Relaxed point defects in AlSbCdS (Pca21)

Each is one defect in a periodic cell, named by the atoms that it adds and removes. Nearby atoms may have rearranged, and its site needn't be the most stable one. Unless it was free, the lattice is the bulk crystal's, which may come from another functional.

One S vacancy (Al12Cd12S11Sb12, charge +2), relaxed in r2SCAN:
47
Lattice="-7.3773 0 7.0284 0 -8.3514 7.0284 7.3773 8.3514 7.0284" pbc="T T T"
Sb 0.736 1.088 2.423
Al -0.465 -1.12 3.332
Sb -0.778 -0.937 5.981
Sb -4.434 1.039 5.976
Sb 2.968 1.026 6.011
S -0.597 -5.23 6.267
S -0.564 3.158 6.32
S 3.183 5.17 6.405
Cd 0.73 -3.09 6.558
Al -3.27 -1.177 6.817
Al 0.488 1.201 6.864
Cd 4.419 3 7.276
Sb -3.089 -1.016 9.456
Sb 4.41 -1.001 9.474
Sb 0.819 1.088 9.47
Sb 4.41 7.333 9.541
S -3.186 -5.214 9.791
S -3.056 3.102 9.846
S 0.545 5.217 9.782
S -6.834 -3.12 9.857
S 4.225 3.141 9.852
Al -4.2 -7.179 10.371
Al -4.192 1.21 10.423
Al -0.761 -0.638 10.509
Al 3.265 1.174 10.464
Cd -4.363 -3.093 10.701
Cd 6.672 3.056 10.686
Cd 2.996 5.293 10.726
Cd -0.596 3.086 10.772
Cd -0.942 -5.687 10.881
Cd 3.54 -3.076 10.959
Sb -0.733 7.299 13.016
Sb -0.736 -1.035 13.062
Sb 2.955 0.986 13.058
S -4.153 -3.205 13.295
S 3.12 5.196 13.329
S -0.541 3.149 13.355
Al -6.925 -7.187 13.843
Al -3.249 -1.194 13.878
Al 0.476 1.181 13.914
Al 4.182 -1.176 13.957
Cd 0.715 -3.076 14.23
Cd 4.338 3.057 14.212
Cd -2.989 -5.368 14.29
Cd 0.684 5.298 14.273
Sb 0.706 1.029 16.532
Al -0.466 -1.165 17.404

One S vacancy (Al12Cd12S11Sb12, charge -3, atomic moments summing to 0.4 μB), loosely relaxed in r2SCAN:
47
Lattice="-7.3773 0 7.0284 0 -8.3514 7.0284 7.3773 8.3514 7.0284" pbc="T T T"
Sb 0.616 1.287 2.536
Al -0.485 -1.013 3.352
Sb -0.723 -1.053 5.964
Sb 2.97 0.982 5.956
S -0.605 -5.124 6.283
S -0.477 3.154 6.368
S 3.267 5.221 6.476
Al -3.231 -1.128 6.823
Al 0.441 -7.056 6.916
Al 0.465 1.138 6.866
Cd 4.392 2.999 7.189
Cd 0.531 -2.957 7.793
Sb 4.331 -1.199 9.527
Sb -3.031 -1.021 9.459
Sb 0.693 0.744 9.505
Sb 4.376 7.425 9.557
S -3.221 -5.18 9.781
S -6.938 -3.067 9.785
S -3.009 3.086 9.77
S 4.178 3.053 9.813
S 0.54 5.177 9.848
Al -0.461 -1.707 10.113
Al -4.192 1.2 10.305
Al -4.24 -7.077 10.387
Al 3.181 1.052 10.366
Cd -4.421 -3.067 10.691
Cd -0.595 2.889 10.671
Cd 6.673 3.063 10.734
Cd 3.022 5.288 10.658
Cd 0.351 -4.438 10.837
Cd 2.796 -3.272 10.767
Sb -0.737 -1.102 12.87
Sb -4.461 -7.259 13.02
Sb 2.947 1.008 13.018
S -4.328 -3.133 13.307
S -0.519 3.115 13.307
S 3.126 5.229 13.274
Al 0.425 1.081 13.846
Al -3.2 -1.247 13.874
Al 4.204 -1.139 13.971
Cd -2.961 -5.225 14.166
Cd 0.732 -3.028 14.24
Cd 0.676 5.309 14.221
Cd 4.339 3.068 14.259
Sb 0.645 0.987 16.503
Al -0.539 -1.212 17.424
Sb -0.705 -0.957 20.072

One Sb vacancy (Al12Cd12S12Sb11, charge +3), loosely relaxed in r2SCAN:
47
Lattice="-7.3773 0 7.0284 0 -8.3514 7.0284 7.3773 8.3514 7.0284" pbc="T T T"
Al -0.781 -1.607 3.498
Sb -0.725 -1.047 6.016
Sb 2.949 1.013 6.025
Sb -4.356 1.052 6.057
S -0.56 -5.194 6.296
S -0.57 3.177 6.345
S 3.13 5.185 6.318
Al -3.24 -1.208 6.846
Al 0.447 1.188 6.811
Cd 0.725 -3.081 7.198
Cd 4.386 3.069 7.219
Sb 0.723 1.015 9.437
Sb 4.382 7.4 9.442
Sb -2.98 -1.096 9.481
Sb 4.423 -1.018 9.503
S -3.158 -5.178 9.774
S -6.838 -3.216 9.775
S 0.594 -3.168 9.8
S 4.225 3.148 9.809
S 0.594 5.199 9.812
S -3.09 3.173 9.862
Al -4.124 -7.137 10.447
Al -0.435 -1.17 10.363
Al 3.205 1.176 10.36
Al -3.615 1.159 10.612
Cd 6.641 2.992 10.673
Cd -0.569 3.079 10.736
Cd 3.027 5.296 10.704
Cd -4.429 -3.053 10.774
Cd 3.045 -3.01 10.788
Cd -1.027 -4.673 10.977
Sb -0.736 -1.033 13
Sb 2.917 1.021 12.99
Sb -0.777 7.234 13.031
Al -6.951 -7.188 13.143
S -4.232 -3.168 13.339
S -0.559 3.133 13.337
S 3.152 5.189 13.303
Al 4.094 -1.17 13.843
Al -3.208 -1.202 13.91
Al 0.454 1.166 13.906
Cd 4.356 3.014 14.176
Cd 0.723 5.239 14.181
Cd -3 -5.246 14.318
Cd 0.71 -3.004 14.27
Sb 0.779 0.988 16.565
Al -0.466 -1.211 17.409

One Sb vacancy (Al12Cd12S12Sb11, charge -3), loosely relaxed in r2SCAN:
47
Lattice="-7.3773 0 7.0284 0 -8.3514 7.0284 7.3773 8.3514 7.0284" pbc="T T T"
Al 0.335 0.717 2.531
Sb -0.684 -1.002 5.763
Sb -4.534 0.931 6.027
Sb 2.905 0.981 6.046
S -0.556 -5.255 6.287
S 3.122 5.199 6.344
S -0.624 3.098 6.47
Al -3.091 -1.17 6.868
Al 0.394 1.076 6.946
Al 0.331 -7.294 7.017
Cd 0.574 -2.963 7.218
Cd 4.367 3.012 7.195
Sb -2.957 -1.08 9.526
Sb 4.37 -1.098 9.524
Sb 4.814 7.531 9.504
Sb 0.707 0.977 9.579
S -3.259 -5.243 9.835
S 0.503 -3.241 9.844
S -6.852 -3.089 9.789
S 4.258 3.109 9.811
S -3.344 2.946 9.877
S 0.628 5.161 9.855
Al -4.182 -7.249 10.379
Al -0.483 -1.261 10.408
Al -4.524 0.921 10.386
Al 3.22 1.164 10.408
Cd 3.284 5.463 10.644
Cd 2.953 -3.162 10.714
Cd -4.484 -3.108 10.653
Cd -0.797 3.001 10.702
Cd 6.831 3.15 10.686
Cd -0.689 -5.614 10.808
Sb 2.97 1.02 13.038
Sb -0.752 7.219 12.961
Sb -0.746 -1.082 13.05
S -4.27 -3.183 13.33
S -0.55 3.112 13.32
S 3.203 5.225 13.279
Al -3.263 -1.229 13.908
Al 0.464 1.134 13.891
Al 4.174 -1.178 13.974
Cd -3.127 -5.383 14.268
Cd 0.652 -3.126 14.291
Cd 4.391 3.075 14.265
Cd 0.744 5.294 14.315
Sb 0.688 0.966 16.528
Al -0.482 -1.248 17.386

One Sb vacancy (Al12Cd12S12Sb11, charge +1), relaxed in r2SCAN:
47
Lattice="-7.3773 0 7.0284 0 -8.3514 7.0284 7.3773 8.3514 7.0284" pbc="T T T"
Al -0.599 -1.174 3.447
Cd 0.193 1.754 3.364
Sb -4.391 1.097 6.041
Sb -0.73 -0.994 6.056
Sb 2.913 1.035 6.07
S -0.514 3.116 6.19
S -0.589 -5.127 6.31
S 3.103 5.25 6.284
Al -3.262 -1.154 6.866
Al 0.419 1.236 6.966
Cd 4.343 3.127 7.187
Cd 0.746 -2.999 7.293
Sb -3.045 -0.989 9.502
Sb 4.384 -0.984 9.518
Sb 4.358 7.411 9.498
Sb 0.673 0.99 9.575
S 0.496 -3.26 9.814
S -6.832 -3.017 9.829
S -3.207 3.171 9.807
S 4.199 3.185 9.801
S 0.533 5.224 9.825
S -2.979 -5.239 9.864
Al -4.162 -7.064 10.395
Al -0.488 -1.28 10.391
Al 3.187 1.218 10.396
Al -4.065 1.221 10.52
Cd -4.271 -3.153 10.706
Cd 2.898 -2.993 10.694
Cd -0.706 3.086 10.734
Cd 6.654 3.162 10.68
Cd 2.987 5.315 10.722
Sb -0.729 -1.034 13.028
Sb 2.925 1.099 13.032
Al -6.969 -7.116 13.34
S -4.231 -3.137 13.323
S -0.583 3.191 13.349
S 3.127 5.228 13.326
Al -3.208 -1.183 13.902
Al 4.064 -1.124 13.889
Al 0.427 1.201 13.895
Cd -2.885 -5.214 14.202
Cd 0.629 -3.131 14.216
Cd 0.695 5.314 14.248
Cd 4.326 3.071 14.349
Sb 0.71 1.08 16.554
Al -0.492 -1.151 17.405
Sb -0.8 -1.043 20.076

One Sb vacancy (Al12Cd12S12Sb11, charge -1), relaxed in r2SCAN:
47
Lattice="-7.3773 0 7.0284 0 -8.3514 7.0284 7.3773 8.3514 7.0284" pbc="T T T"
Al -0.315 -0.328 2.866
Sb -0.622 -0.99 5.711
Sb 2.924 1.021 6.006
Sb -4.566 0.953 6.083
S 3.099 5.206 6.286
S -0.557 3.133 6.393
S -0.469 -5.425 6.55
Al -3.093 -1.147 6.725
Al 0.394 1.143 6.898
Cd 0.599 -3.052 7.179
Cd 4.388 3.088 7.187
Al 0.425 -7.545 7.349
Cd -2.97 -5.31 7.298
Sb -2.932 -1.075 9.414
Sb 4.373 -1.046 9.486
Sb 0.742 0.96 9.521
Sb 4.427 7.5 9.487
S 0.478 -3.284 9.783
S -6.939 -2.841 9.799
S -3.151 3.154 9.782
S 4.288 3.152 9.813
S 0.624 5.262 9.836
S -3.274 -5.198 9.876
Al -4.33 -7.122 10.422
Al -0.432 -1.288 10.38
Al 3.242 1.199 10.389
Al -3.774 1.144 10.512
Cd -4.505 -3.046 10.634
Cd -0.668 -6.047 10.717
Cd 2.879 -3.043 10.684
Cd -0.609 3.093 10.657
Cd 3.156 5.351 10.704
Cd 6.795 3.239 10.884
Sb -0.723 -1.051 13.015
Sb 2.957 1.062 13.021
Sb -0.781 7.237 12.984
S -4.261 -3.157 13.274
S -0.548 3.151 13.28
S 3.219 5.211 13.314
Al -3.227 -1.222 13.861
Al 4.118 -1.171 13.894
Al 0.453 1.181 13.874
Cd -3.035 -5.342 14.123
Cd 0.662 -3.094 14.265
Cd 0.715 5.286 14.275
Sb 0.581 1.117 16.533
Al -0.502 -1.151 17.396

One Sb vacancy (Al12Cd12S12Sb11, charge +2, atomic moments summing to 0.3 μB), relaxed in r2SCAN:
47
Lattice="-7.3773 0 7.0284 0 -8.3514 7.0284 7.3773 8.3514 7.0284" pbc="T T T"
Al -0.405 -1.173 3.324
Sb -0.722 -1.04 5.948
Sb -4.351 1.031 6.04
Sb 2.92 1.006 6.024
S -0.539 -5.211 6.328
S 3.133 5.199 6.33
S -0.567 3.157 6.362
Al -3.212 -1.229 6.827
Al 0.429 1.145 6.862
Cd 0.723 -3.039 7.176
Cd 4.37 3.053 7.207
Sb -2.982 -1.088 9.46
Sb 4.416 -1.032 9.501
Sb 0.714 1.028 9.486
Sb 4.484 7.366 9.49
S -3.133 -5.214 9.783
S -6.841 -3.17 9.796
S 0.581 -3.154 9.796
S 4.237 3.128 9.808
S 0.579 5.185 9.836
S -3.19 3.101 9.858
Al -4.117 -7.187 10.412
Al -0.46 -1.161 10.378
Al 3.208 1.169 10.375
Al -3.98 1.095 10.503
Cd -4.424 -3.075 10.715
Cd 6.667 3.045 10.696
Cd -0.669 3.057 10.743
Cd 3.054 5.3 10.681
Cd 3.047 -3.04 10.781
Cd -0.972 -4.753 10.964
Sb -0.738 -1.042 13.017
Sb 2.925 1.015 13.006
Sb -0.773 7.227 13.031
Al -6.933 -7.216 13.314
S -4.225 -3.17 13.311
S -0.568 3.136 13.341
S 3.149 5.178 13.288
Al -3.219 -1.2 13.898
Al 4.107 -1.163 13.906
Al 0.449 1.166 13.905
Cd 4.361 3.024 14.184
Cd 0.727 5.24 14.228
Cd -3.018 -5.253 14.312
Cd 0.704 -3.021 14.288
Sb 0.768 1.008 16.554
Al -0.46 -1.201 17.403

One Sb vacancy (Al12Cd12S12Sb11, charge -2, atomic moments summing to 0.4 μB), relaxed in r2SCAN:
47
Lattice="-7.3773 0 7.0284 0 -8.3514 7.0284 7.3773 8.3514 7.0284" pbc="T T T"
Al 0.051 0.329 2.898
Sb -0.619 -0.92 5.685
Sb 2.902 0.992 6.001
Sb -4.519 0.953 6.05
S 3.126 5.22 6.332
S -0.493 -5.333 6.427
S -0.594 3.143 6.456
Al -3.07 -1.158 6.77
Al 0.418 1.144 6.943
Cd 0.61 -2.985 7.116
Al 0.421 -7.38 7.204
Cd 4.37 3.031 7.169
Sb -2.964 -1.063 9.442
Sb 4.378 -1.09 9.526
Sb 4.719 7.538 9.51
Sb 0.716 0.976 9.568
S -3.252 -5.225 9.838
S 0.47 -3.231 9.768
S -6.874 -3.066 9.815
S -3.401 2.945 9.843
S 4.29 3.105 9.8
S 0.628 5.178 9.874
Al -4.536 0.918 10.33
Al -4.224 -7.197 10.393
Al -0.496 -1.253 10.389
Al 3.231 1.172 10.408
Cd -4.477 -3.082 10.611
Cd 3.266 5.401 10.647
Cd -0.658 -5.618 10.743
Cd 2.914 -3.148 10.69
Cd -0.809 3 10.678
Cd 6.844 3.145 10.769
Sb -0.737 -1.072 13.033
Sb 2.974 1.036 13.04
Sb -0.723 7.233 13.018
S -4.244 -3.168 13.291
S -0.552 3.118 13.294
S 3.226 5.223 13.266
Al -3.247 -1.217 13.893
Al 0.461 1.145 13.877
Al 4.179 -1.165 13.95
Cd -3.081 -5.351 14.241
Cd 0.669 -3.092 14.308
Cd 4.401 3.074 14.278
Cd 0.741 5.251 14.328
Sb 0.668 0.99 16.525
Al -0.47 -1.224 17.415

One Cd vacancy (Al12Cd11S12Sb12, charge -1, atomic moments summing to 0.4 μB), relaxed in r2SCAN:
47
Lattice="-7.3773 0 7.0284 0 -8.3514 7.0284 7.3773 8.3514 7.0284" pbc="T T T"
Sb 0.712 1.045 2.48
Al -0.409 -1.215 3.294
Sb -0.767 -1.007 5.936
Sb -4.398 1.027 6.017
Sb 2.969 1.013 5.983
S -0.528 -5.137 6.321
S -0.547 3.134 6.334
S 3.151 5.214 6.305
Al 0.44 -7.102 6.856
Al -3.237 -1.21 6.9
Al 0.487 1.165 6.876
Cd 4.364 3.049 7.202
Sb 4.399 -1.052 9.506
Sb -2.962 -1.017 9.518
Sb 0.736 0.994 9.513
Sb 4.429 7.326 9.532
S -3.124 -5.221 9.816
S -6.8 -3.193 9.786
S 0.511 -3.137 9.787
S 4.25 3.123 9.82
S -3.151 3.159 9.812
S 0.547 5.205 9.818
Al -4.147 -7.166 10.408
Al -0.457 -1.219 10.403
Al -4.164 1.191 10.368
Al 3.227 1.158 10.39
Cd -0.641 -5.208 10.732
Cd 2.892 -3.054 10.68
Cd -0.692 3.036 10.694
Cd 3.013 5.273 10.712
Cd -4.324 -3.064 10.772
Cd 6.705 3.026 10.821
Sb -0.738 -0.995 13.037
Sb 2.967 1.026 13.037
S -4.284 -3.109 13.31
S -0.554 3.149 13.32
S 3.141 5.176 13.323
Al -3.237 -1.225 13.888
Al 4.18 -1.179 13.903
Al 0.475 1.186 13.911
Cd -3.062 -5.178 14.193
Cd 0.678 -3.051 14.223
Cd 4.462 3.035 14.223
Cd 0.69 5.293 14.228
Sb 0.736 1.031 16.545
Al -0.48 -1.17 17.408
Sb -0.703 -1.007 20.051

One Al vacancy (Al11Cd12S12Sb12, charge -3), loosely relaxed in r2SCAN:
47
Lattice="-7.3773 0 7.0284 0 -8.3514 7.0284 7.3773 8.3514 7.0284" pbc="T T T"
Sb 0.779 1.039 2.204
Al -0.378 -1.06 3.327
Sb -0.71 -0.987 5.982
Sb 2.985 1.016 6.027
S -0.567 -5.169 6.325
S -0.54 3.144 6.326
S 3.112 5.17 6.304
Al -3.238 -1.067 6.804
Al 0.484 1.178 6.881
Cd 0.614 -3.113 7.137
Cd 4.398 3.052 7.232
Sb -2.976 -1.006 9.484
Sb 4.404 -1.043 9.523
Sb 0.73 1.032 9.528
Sb 4.455 7.323 9.488
S -3.125 -5.243 9.831
S 0.528 -3.15 9.804
S -6.831 -3.12 9.8
S -3.144 3.108 9.826
S 4.248 3.12 9.837
S 0.55 5.215 9.84
Al -0.489 -1.185 10.368
Al -4.259 1.162 10.401
Al 3.22 1.167 10.431
Al -4.135 -7.207 10.492
Cd -0.6 -5.461 10.703
Cd -4.358 -3.086 10.677
Cd 2.988 -3.101 10.699
Cd -0.699 3.065 10.74
Cd 3.059 5.319 10.747
Cd 6.755 3.068 10.86
Sb -0.723 -1.029 13.019
Sb -4.705 -7.368 13.08
Sb 2.985 1.014 13.065
S -4.218 -3.16 13.313
S -0.531 3.14 13.344
S 3.144 5.245 13.345
Al -3.216 -1.21 13.911
Al 4.249 -1.236 13.854
Al 0.492 1.164 13.923
Cd -3.058 -5.479 14.151
Cd 4.461 3.096 14.204
Cd 0.626 5.425 14.188
Cd 0.667 -3.063 14.271
Sb 0.731 1.026 16.547
Al -0.486 -1.167 17.513
Sb -0.688 -0.817 20.094

One Al vacancy (Al11Cd12S12Sb12, charge -2, atomic moments summing to 0.5 μB), relaxed in r2SCAN:
47
Lattice="-7.3773 0 7.0284 0 -8.3514 7.0284 7.3773 8.3514 7.0284" pbc="T T T"
Sb 0.789 1.039 2.211
Al -0.379 -1.059 3.326
Sb -0.731 -0.971 5.976
Sb -4.699 0.884 6.045
Sb 2.978 1.02 6.039
S -0.557 -5.201 6.341
S -0.59 3.143 6.329
S 3.211 5.251 6.298
Al -3.235 -1.168 6.856
Al 0.47 1.19 6.887
Cd 0.58 -3.113 7.148
Cd -2.901 -5.284 7.214
Cd 4.394 3.074 7.214
Sb -2.972 -1.026 9.512
Sb 4.407 -1.048 9.54
Sb 0.732 1.026 9.527
Sb 4.45 7.331 9.518
S 0.526 -3.157 9.809
S -6.847 -3.118 9.804
S -3.157 3.098 9.815
S 4.247 3.123 9.819
S 0.565 5.213 9.81
S -3.152 -5.268 9.878
Al -4.223 -7.218 10.437
Al -0.478 -1.189 10.376
Al -4.251 1.15 10.417
Al 3.223 1.173 10.418
Cd -0.603 -5.455 10.703
Cd -4.374 -3.094 10.688
Cd 2.983 -3.104 10.697
Cd -0.698 3.066 10.71
Cd 3.054 5.287 10.732
Cd 6.72 3.099 10.876
Sb -0.72 -1.027 13.021
Sb 2.983 1.042 13.054
S -4.252 -3.15 13.325
S -0.537 3.161 13.314
S 3.155 5.185 13.341
Al -3.211 -1.209 13.924
Al 4.304 -1.123 13.888
Al 0.481 1.182 13.898
Cd -3.133 -5.422 14.173
Cd 0.713 -3.061 14.232
Cd 0.661 5.38 14.202
Sb 0.669 1.062 16.522
Al -0.462 -1.168 17.462
Sb -0.52 -0.787 20.068

One interstitial S atom (Al12Cd12S13Sb12, charge -2), loosely relaxed in r2SCAN:
49
Lattice="-7.3773 0 7.0284 0 -8.3514 7.0284 7.3773 8.3514 7.0284" pbc="T T T"
Sb 0.456 0.699 2.65
Al -0.638 -1.463 3.491
Sb 2.949 1.12 5.828
Sb -4.273 0.96 5.908
Sb -0.656 -1.163 6.117
S 3.171 5.198 6.202
S -0.58 -5.215 6.267
S -0.515 3.148 6.288
Al 0.506 1.165 6.824
Al -3.175 -1.223 6.881
Cd 4.359 3.04 7.189
Cd 0.825 -3.189 7.326
S 2.062 -5.305 8.447
Sb 4.388 -1.084 9.456
Sb -3.127 -0.799 9.485
Sb 0.797 0.992 9.466
Sb 4.336 7.197 9.472
S -3.211 -5.224 9.777
S -6.867 -3.307 9.827
S 4.241 3.092 9.822
S 0.541 5.158 9.768
S 0.309 -3.043 9.949
S -2.732 3.187 10.011
Al -4.382 1.547 10.102
Al -4.146 -7.245 10.336
Al -0.633 -1.04 10.4
Al 3.252 1.108 10.383
Cd 2.942 -3.202 10.544
Cd -4.378 -2.973 10.612
Cd -0.72 -5.355 10.681
Cd 6.695 2.886 10.748
Cd 2.936 5.227 10.747
Cd -0.421 2.985 10.897
Sb -0.713 -0.952 13.037
Sb 3.007 0.965 13.023
S -4.12 -3.034 13.169
S 3.145 5.164 13.346
S -0.475 3.154 13.458
Al 4.268 -1.243 13.839
Al -3.22 -1.063 13.814
Al 0.538 1.171 13.939
Al -6.623 -6.905 14.174
Cd 0.718 -3.048 14.163
Cd 4.395 3.011 14.218
Cd -2.975 -5.239 14.262
Cd 0.671 5.38 14.264
Sb 0.739 0.905 16.537
Al -0.499 -1.259 17.441
Sb -0.612 -0.875 20.071

One interstitial S atom (Al12Cd12S13Sb12, charge -1, atomic moments summing to 0.5 μB), loosely relaxed in r2SCAN:
49
Lattice="-7.3773 0 7.0284 0 -8.3514 7.0284 7.3773 8.3514 7.0284" pbc="T T T"
Sb 0.24 0.749 2.601
Al -0.597 -1.532 3.553
Sb 2.924 1.103 5.823
Sb -4.291 0.994 5.922
Sb -0.667 -1.154 6.143
S 3.183 5.209 6.222
S -0.557 -5.222 6.276
S -0.527 3.164 6.3
Al 0.487 1.182 6.826
Al -3.205 -1.212 6.86
Cd 4.371 3.037 7.152
Cd 0.784 -3.209 7.354
S 1.976 -5.541 8.617
Sb 4.405 -1.064 9.454
Sb -3.149 -0.844 9.48
Sb 0.793 1.002 9.458
Sb 4.418 7.283 9.456
S 0.618 5.194 9.745
S -3.233 -5.18 9.77
S -6.835 -3.318 9.816
S 4.263 3.103 9.787
S 0.35 -3.041 9.937
S -2.7 3.241 9.981
Al -4.262 1.525 10.158
Al -4.14 -7.203 10.345
Al -0.625 -1.036 10.387
Al 3.257 1.131 10.369
Cd 2.971 -3.157 10.594
Cd -0.788 -5.274 10.735
Cd -4.383 -2.994 10.698
Cd 6.704 2.882 10.741
Cd 3.022 5.257 10.704
Cd -0.374 3.046 10.858
Sb -0.744 -0.968 13.02
Sb 3.004 0.978 13.007
S -4.177 -3.103 13.271
S 3.155 5.17 13.305
S -0.48 3.153 13.424
Al 4.277 -1.218 13.82
Al -3.247 -1.099 13.827
Al 0.524 1.165 13.908
Al -6.715 -7.022 14.098
Cd 0.724 -3.03 14.154
Cd 4.397 3.025 14.208
Cd 0.694 5.354 14.239
Cd -2.973 -5.273 14.331
Sb 0.762 0.925 16.508
Al -0.464 -1.242 17.394
Sb -0.611 -0.927 20.023

One interstitial Sb atom (Al12Cd12S12Sb13, charge +1), loosely relaxed in r2SCAN:
49
Lattice="-7.3773 0 7.0284 0 -8.3514 7.0284 7.3773 8.3514 7.0284" pbc="T T T"
Sb 0.711 1.294 2.432
Al -0.5 -1.136 3.448
Sb -4.355 1.048 5.992
Sb 3.047 1.03 5.996
S -0.555 -5.264 6.116
Sb -0.599 -1.05 6.057
S -0.477 3.118 6.353
S 3.288 5.193 6.504
Cd 0.933 -3.237 6.77
Al -3.15 -1.157 6.826
Al 0.58 1.162 6.894
Cd 4.516 2.991 7.24
Sb 1.368 -4.239 9.421
Sb -3.173 -0.838 9.438
S -0.836 -3.066 9.514
Sb 4.41 -1.129 9.471
Sb 0.819 0.921 9.499
Sb 4.452 7.39 9.537
S -3.345 -5.281 9.709
S -6.862 -3.063 9.789
S -2.834 3.126 9.842
S 4.235 3.082 9.808
S 0.642 5.198 9.78
Al -4.269 -7.212 10.397
Al -0.709 -1.017 10.416
Al 3.287 1.087 10.398
Al -4.137 1.353 10.416
Cd -4.352 -3.037 10.541
Cd 6.708 3.041 10.578
Cd 3.094 5.276 10.676
Cd -0.395 3.017 10.763
Cd -1.114 -5.298 10.941
Cd 3.361 -3.131 11.036
Sb -0.648 -1.002 13.026
Sb 3.047 0.996 13.018
Sb -0.656 7.299 13
S -3.942 -3.192 13.085
S -0.433 3.152 13.346
S 3.219 5.229 13.288
Al -6.872 -7.172 13.797
Al -3.136 -1.211 13.838
Al 0.571 1.168 13.872
Al 4.271 -1.144 13.953
Cd 0.766 -3.05 14.199
Cd 4.431 3.083 14.152
Cd 0.781 5.311 14.221
Cd -2.925 -5.31 14.289
Sb 0.687 0.942 16.488
Al -0.469 -1.24 17.386

One interstitial Sb atom (Al12Cd12S12Sb13, charge -1), loosely relaxed in r2SCAN:
49
Lattice="-7.3773 0 7.0284 0 -8.3514 7.0284 7.3773 8.3514 7.0284" pbc="T T T"
Sb 0.57 1.02 2.423
Al -0.49 -1.173 3.382
Sb -0.725 -1.041 6.003
Sb 2.934 1.09 5.997
S -0.591 -5.222 6.183
S -0.741 3.004 6.323
S 3.45 5.254 6.521
Al -3.227 -1.108 6.903
Al 0.442 1.154 6.896
Cd 0.821 -3.099 7.037
Cd 4.465 3.001 7.269
Sb 4.449 -0.944 9.406
Sb -3.186 -0.679 9.524
Sb 0.803 1.058 9.501
Sb -0.146 -3.312 9.577
S 0.572 5.228 9.623
Sb 4.398 7.423 9.601
S -3.491 -5.19 9.728
S -6.889 -3.146 9.802
S -2.857 3.166 9.825
S 4.215 3.168 9.854
Al -4.33 -7.156 10.405
Al -0.693 -0.898 10.399
Al 3.255 1.179 10.409
Al -4.421 1.624 10.439
Cd -4.384 -2.9 10.594
Cd 6.671 3.032 10.664
Cd -0.429 3.14 10.749
Cd 2.936 5.344 10.651
Cd -1.175 -5.652 10.792
Cd 3.61 -2.964 10.934
S 1.522 -4.245 11.12
Sb -4.467 -7.283 13.031
Sb -0.714 -0.987 13.022
Sb 3.013 1.011 13.028
S -4.151 -3.133 13.197
S -0.472 3.149 13.349
S 3.149 5.27 13.307
Cd 0.822 -3.219 13.536
Al -6.961 -7.169 13.84
Al -3.218 -1.151 13.808
Al 0.528 1.166 13.882
Al 4.299 -1.082 14.019
Cd 4.368 3.117 14.183
Cd -3.096 -5.291 14.327
Cd 0.711 5.332 14.251
Sb 0.645 0.986 16.496
Al -0.465 -1.232 17.319
Sb -0.683 -1.035 19.973

One interstitial Sb atom (Al12Cd12S12Sb13, charge -3), relaxed in r2SCAN:
49
Lattice="-7.3773 0 7.0284 0 -8.3514 7.0284 7.3773 8.3514 7.0284" pbc="T T T"
Sb 0.463 0.741 2.563
Al -0.484 -1.465 3.429
Sb 2.983 1.146 5.844
Sb -0.645 -1.133 6.067
Sb -4.402 1.038 6.093
S -0.541 -5.335 6.264
S -0.603 3.053 6.334
S 3.261 5.198 6.439
Al 0.538 1.137 6.832
Al -3.123 -1.127 7.041
Cd 0.86 -3.171 7.211
Cd 4.469 2.974 7.249
Cd -2.922 -5.289 7.291
Sb 0.884 0.783 9.444
S -1.432 -2.957 9.49
Sb -3.351 -0.349 9.543
Sb 1.429 -4.288 9.647
Sb 4.423 7.238 9.62
S -3.426 -5.372 9.812
S 0.687 5.108 9.753
S -6.736 -3.357 9.9
S 4.267 3.101 9.875
S -2.541 3.386 9.975
Al -4.428 1.953 10.204
Al -0.895 -0.994 10.314
Al 3.321 1.096 10.412
Al -4.238 -7.314 10.504
Cd -3.975 -2.869 10.561
Cd -0.905 -5.409 10.711
Cd 6.747 2.88 10.731
Cd -0.268 2.868 10.803
Cd 3.03 5.254 10.832
Cd 3.317 -2.871 10.898
Sb -0.643 -1.04 12.955
Sb -0.66 7.2 13.009
S -4.025 -3.098 13.134
Sb 3.084 0.984 13.059
S -0.391 3.068 13.428
S 3.222 5.235 13.449
Al -3.165 -1.097 13.763
Al 0.592 1.076 13.933
Al -6.919 -7.285 14.006
Al 4.267 -1.205 14.016
Cd 0.706 -3.174 14.122
Cd 0.759 5.26 14.377
Cd -3.065 -5.224 14.472
Sb -2.824 -0.964 16.416
Sb 0.742 0.835 16.554
Al -0.423 -1.349 17.387

One interstitial Sb atom (Al12Cd12S12Sb13, charge +2, atomic moments summing to 0.5 μB), relaxed in r2SCAN:
49
Lattice="-7.3773 0 7.0284 0 -8.3514 7.0284 7.3773 8.3514 7.0284" pbc="T T T"
Sb 0.689 1.063 2.433
Al -0.7 -1.252 3.262
Sb 1.906 -0.926 4.417
Sb -0.719 -1.021 6.055
Sb 3.092 1.198 6.071
S -0.528 -5.209 6.32
S -0.517 3.172 6.326
S 3.131 5.191 6.272
Al -3.339 -1.148 6.863
Al 0.513 1.228 6.896
Cd 0.734 -3.112 7.233
Cd 4.528 3.292 7.357
Sb -2.991 -0.961 9.488
Sb 4.401 -0.98 9.531
Sb 0.707 1.012 9.51
Sb 4.24 7.299 9.456
S -6.991 -3.212 9.717
S -3.03 -5.32 9.751
S 0.522 -3.153 9.816
S -3.091 3.286 9.777
S 0.52 5.212 9.81
S 4.206 3.17 9.883
Al -4.208 -7.185 10.36
Al -0.463 -1.18 10.419
Al 3.191 1.19 10.39
Al -4.12 1.386 10.359
Cd -4.345 -3.388 10.576
Cd 2.971 -2.99 10.712
Cd -0.67 3.072 10.704
Cd -0.635 -5.266 10.807
Cd 6.643 3.009 10.764
Cd 2.928 5.267 10.764
Sb -4.406 -7.275 12.992
Sb -0.707 -1.024 13.028
Sb 2.934 1.025 13.009
S -4.174 -3.16 13.347
S -0.54 3.148 13.29
S 3.142 5.201 13.346
Al -6.908 -7.213 13.803
Al 4.128 -1.176 13.842
Al 0.464 1.184 13.894
Al -3.149 -1.184 13.956
Cd -2.953 -5.287 14.241
Cd 4.395 3.023 14.162
Cd 0.663 5.286 14.175
Cd 0.71 -3.03 14.267
Sb 0.695 1.049 16.521
Al -0.475 -1.157 17.398
Sb -0.755 -1.038 20.024
